Relaxed structures from a DFT study of these cases:
- Ti (P63/mmc)
- pseudomorphic Ti on bare TiC(100)

They can include metastable forms and reference structures, such as a clean host or a free molecule. Learned potentials proposed many of the starting structures, and made any amorphous part.

Whole layers (C4Ti5, net moment 1.7 μB), relaxed in r2SCAN+rVV10 with the first 4 atoms held:
9
Lattice="2.5421 -1.6947 0 1.6947 2.5421 0 0 0 28.5" pbc="T T F"
Ti 0 0 2
C 2.118 0.424 2
C 0 0 4.16
Ti 2.118 0.424 4.16
Ti 0 0 6.295
C 2.118 0.424 6.325
Ti 2.118 0.424 8.392
C 0 0 8.54
Ti 0 0 10.581

Whole layers (C4Ti5, net moment 2.1 μB), relaxed in r2SCAN+rVV10 with the first 4 atoms held:
9
Lattice="2.5421 -1.6947 0 1.6947 2.5421 0 0 0 28.5" pbc="T T F"
Ti 0 0 2
C 2.118 0.424 2
C 0 0 4.16
Ti 2.118 0.424 4.16
Ti 0 0 6.273
C 2.118 0.424 6.32
Ti 2.118 0.424 8.362
C 0 0 8.719
Ti 2.118 0.424 10.887

Whole layers (C4Ti5, net moment 1.9 μB), relaxed in r2SCAN+rVV10 with the first 4 atoms held:
9
Lattice="2.5421 -1.6947 0 1.6947 2.5421 0 0 0 28.5" pbc="T T F"
Ti 0 0 2
C 2.118 0.424 2
C 0 0 4.16
Ti 2.118 0.424 4.16
Ti 0 0 6.281
C 2.119 0.424 6.32
Ti 2.119 0.424 8.379
C 0.001 0.001 8.74
Ti 1.271 -0.848 10.506

Whole layers (C4Ti5, net moment 1.5 μB), relaxed in PBEsol with the first 4 atoms held:
9
Lattice="2.5421 -1.6947 0 1.6947 2.5421 0 0 0 28.5" pbc="T T F"
Ti 0 0 2
C 2.118 0.424 2
C 0 0 4.16
Ti 2.118 0.424 4.16
Ti 0 0 6.277
C 2.118 0.424 6.301
Ti 2.118 0.424 8.354
C 0 0 8.499
Ti 0 0 10.499

Whole layers (C4Ti5, net moment 1.5 μB), relaxed in rev-vdW-DF2 with the first 4 atoms held:
9
Lattice="2.5421 -1.6947 0 1.6947 2.5421 0 0 0 28.5" pbc="T T F"
Ti 0 0 2
C 2.118 0.424 2
C 0 0 4.16
Ti 2.118 0.424 4.16
Ti 0 0 6.294
C 2.118 0.424 6.321
Ti 2.118 0.424 8.387
C 0 0 8.538
Ti 0 0 10.559

Whole layers (C4Ti5, net moment 1.6 μB), relaxed in RPBE with the first 4 atoms held:
9
Lattice="2.5421 -1.6947 0 1.6947 2.5421 0 0 0 28.5" pbc="T T F"
Ti 0 0 2
C 2.118 0.424 2
C 0 0 4.16
Ti 2.118 0.424 4.16
Ti 0 0 6.323
C 2.118 0.424 6.354
Ti 2.118 0.424 8.447
C 0 0 8.607
Ti 0 0 10.656

Whole layers (C4Ti6, net moment 0.4 μB), relaxed in r2SCAN+rVV10 with the first 4 atoms held:
10
Lattice="2.5421 -1.6947 0 1.6947 2.5421 0 0 0 28.5" pbc="T T F"
Ti 0 0 2
C 2.118 0.424 2
C 0 0 4.16
Ti 2.118 0.424 4.16
Ti 0 0 6.287
C 2.118 0.424 6.33
Ti 2.119 0.423 8.39
C 0 0 8.548
Ti 0 0 10.645
Ti 2.118 0.424 12.397

Whole layers (C4Ti6, net moment 0.5 μB), relaxed in r2SCAN+rVV10 with the first 4 atoms held:
10
Lattice="2.5421 -1.6947 0 1.6947 2.5421 0 0 0 28.5" pbc="T T F"
Ti 0 0 2
C 2.118 0.424 2
C 0 0 4.16
Ti 2.118 0.424 4.16
Ti 0 0 6.271
C 2.118 0.424 6.331
Ti 2.118 0.424 8.358
C 0 0 8.636
Ti 2.118 0.424 11.082
Ti 0 0 12.854

Whole layers (C4Ti6, net moment 0.2 μB), relaxed in PBEsol with the first 4 atoms held:
10
Lattice="2.5421 -1.6947 0 1.6947 2.5421 0 0 0 28.5" pbc="T T F"
Ti 0 0 2
C 2.118 0.424 2
C 0 0 4.16
Ti 2.118 0.424 4.16
Ti 0 0 6.27
C 2.118 0.424 6.304
Ti 2.118 0.424 8.354
C 0 0 8.502
Ti 0 0 10.583
Ti 2.118 0.424 12.289

Whole layers (C4Ti6, net moment 0.2 μB), relaxed in rev-vdW-DF2 with the first 4 atoms held:
10
Lattice="2.5421 -1.6947 0 1.6947 2.5421 0 0 0 28.5" pbc="T T F"
Ti 0 0 2
C 2.118 0.424 2
C 0 0 4.16
Ti 2.118 0.424 4.16
Ti 0 0 6.287
C 2.118 0.424 6.325
Ti 2.118 0.424 8.388
C 0 0 8.542
Ti 0 0 10.64
Ti 2.118 0.424 12.365

Whole layers (C4Ti6, net moment 0.4 μB), relaxed in RPBE with the first 4 atoms held:
10
Lattice="2.5421 -1.6947 0 1.6947 2.5421 0 0 0 28.5" pbc="T T F"
Ti 0 0 2
C 2.118 0.424 2
C 0 0 4.16
Ti 2.118 0.424 4.16
Ti 0 0 6.315
C 2.118 0.424 6.359
Ti 2.118 0.424 8.445
C 0 0 8.616
Ti 0 0 10.743
Ti 2.118 0.424 12.528

Whole layers (C4Ti7, net moment 1.3 μB), relaxed in r2SCAN+rVV10 with the first 4 atoms held:
11
Lattice="2.5421 -1.6947 0 1.6947 2.5421 0 0 0 28.5" pbc="T T F"
Ti 0 0 2
C 2.118 0.424 2
C 0 0 4.16
Ti 2.118 0.424 4.16
Ti 0 0 6.291
C 2.118 0.424 6.33
Ti 2.118 0.424 8.394
C 0 0 8.54
Ti 0 0 10.635
Ti 2.118 0.424 12.466
Ti 0 0 14.265

Whole layers (C4Ti7, net moment 1.8 μB), relaxed in r2SCAN+rVV10 with the first 4 atoms held:
11
Lattice="2.5421 -1.6947 0 1.6947 2.5421 0 0 0 28.5" pbc="T T F"
Ti 0 0 2
C 2.118 0.424 2
C 0 0 4.16
Ti 2.118 0.424 4.16
C 2.118 0.423 6.324
Ti 1.695 2.542 6.28
Ti 2.118 0.423 8.366
C 1.694 2.541 8.717
Ti 2.964 1.692 10.617
Ti 0.846 1.268 12.663
Ti 2.963 1.691 14.46

Whole layers (C4Ti7, net moment 0.3 μB), relaxed in PBEsol with the first 4 atoms held:
11
Lattice="2.5421 -1.6947 0 1.6947 2.5421 0 0 0 28.5" pbc="T T F"
Ti 0 0 2
C 2.118 0.424 2
C 0 0 4.16
Ti 2.118 0.424 4.16
Ti 0 0 6.275
C 2.118 0.424 6.304
Ti 2.118 0.424 8.358
C 0 0 8.493
Ti 0 0 10.578
Ti 2.118 0.424 12.356
Ti 0 0 14.038

Whole layers (C4Ti7, net moment 0.5 μB), relaxed in rev-vdW-DF2 with the first 4 atoms held:
11
Lattice="2.5421 -1.6947 0 1.6947 2.5421 0 0 0 28.5" pbc="T T F"
Ti 0 0 2
C 2.118 0.424 2
C 0 0 4.16
Ti 2.118 0.424 4.16
Ti 0 0 6.292
C 2.118 0.424 6.324
Ti 2.118 0.424 8.392
C 0 0 8.533
Ti 0 0 10.635
Ti 2.118 0.424 12.439
Ti 0 0 14.161

Whole layers (C4Ti7, net moment 1 μB), relaxed in RPBE with the first 4 atoms held:
11
Lattice="2.5421 -1.6947 0 1.6947 2.5421 0 0 0 28.5" pbc="T T F"
Ti 0 0 2
C 2.118 0.424 2
C 0 0 4.16
Ti 2.118 0.424 4.16
Ti 0 0 6.32
C 2.118 0.424 6.358
Ti 2.118 0.424 8.449
C 0 0 8.607
Ti 0 0 10.734
Ti 2.118 0.424 12.627
Ti 0 0 14.455
